Relaxed structures from a DFT study of the reaction MoOCl4* → MoCl4* + O* on Mo(110) precovered with 5.3 Cl per nm²

They can include metastable forms and reference structures, such as a clean host or a free molecule. Learned potentials proposed many of the starting structures, and made any amorphous part.

A slab (Cl6Mo64), relaxed in rev-vdW-DF2 with the first 32 atoms held:
70
Lattice="10.9074 0 0 -3.6358 10.2836 0 0 0 25" pbc="T T F"
Mo 0 0 6
Mo 2.727 0 6
Mo 5.454 0 6
Mo 8.181 0 6
Mo -0.909 2.571 6
Mo 1.818 2.571 6
Mo 4.545 2.571 6
Mo 7.272 2.571 6
Mo -1.818 5.142 6
Mo 0.909 5.142 6
Mo 3.636 5.142 6
Mo 6.363 5.142 6
Mo -2.727 7.713 6
Mo 0 7.713 6
Mo 2.727 7.713 6
Mo 5.454 7.713 6
Mo 0.909 1.285 8.226
Mo 3.636 1.285 8.226
Mo 6.363 1.285 8.226
Mo 9.089 1.285 8.226
Mo 0 3.856 8.226
Mo 2.727 3.856 8.226
Mo 5.454 3.856 8.226
Mo 8.181 3.856 8.226
Mo -0.909 6.427 8.226
Mo 1.818 6.427 8.226
Mo 4.545 6.427 8.226
Mo 7.272 6.427 8.226
Mo -1.818 8.998 8.226
Mo 0.909 8.998 8.226
Mo 3.636 8.998 8.226
Mo 6.363 8.998 8.226
Mo 8.162 0.013 10.435
Mo -1.786 5.145 10.445
Mo 6.383 5.141 10.437
Mo 0.891 5.154 10.436
Mo -2.722 7.709 10.441
Mo 0.007 7.682 10.445
Mo -0.902 10.265 10.438
Mo 5.453 0.003 10.476
Mo 10.897 0.007 10.469
Mo 1.815 2.563 10.48
Mo 4.566 2.556 10.538
Mo 7.268 2.57 10.476
Mo 9.997 2.566 10.463
Mo 3.642 5.146 10.479
Mo 2.73 7.715 10.463
Mo 5.443 7.72 10.469
Mo 2.642 3.916 12.54
Mo 1.023 1.207 12.629
Mo 9.138 1.257 12.646
Mo 8.139 3.879 12.56
Mo 4.657 6.345 12.628
Mo 7.274 6.43 12.583
Mo -0.961 6.464 12.593
Mo -1.82 8.995 12.584
Mo 0.874 9.03 12.56
Mo 3.677 8.961 12.646
Mo 6.368 8.994 12.574
Mo 6.531 1.167 12.718
Mo -0.027 3.846 12.705
Mo 1.818 6.455 12.705
Mo 3.585 1.318 12.768
Mo 5.406 3.893 12.769
Cl 4.95 0.154 14.574
Cl -0.259 2.054 14.573
Cl 6.959 2.992 14.574
Cl 3.704 3.167 14.595
Cl 0.212 5.632 14.579
Cl 3.43 7.268 14.573
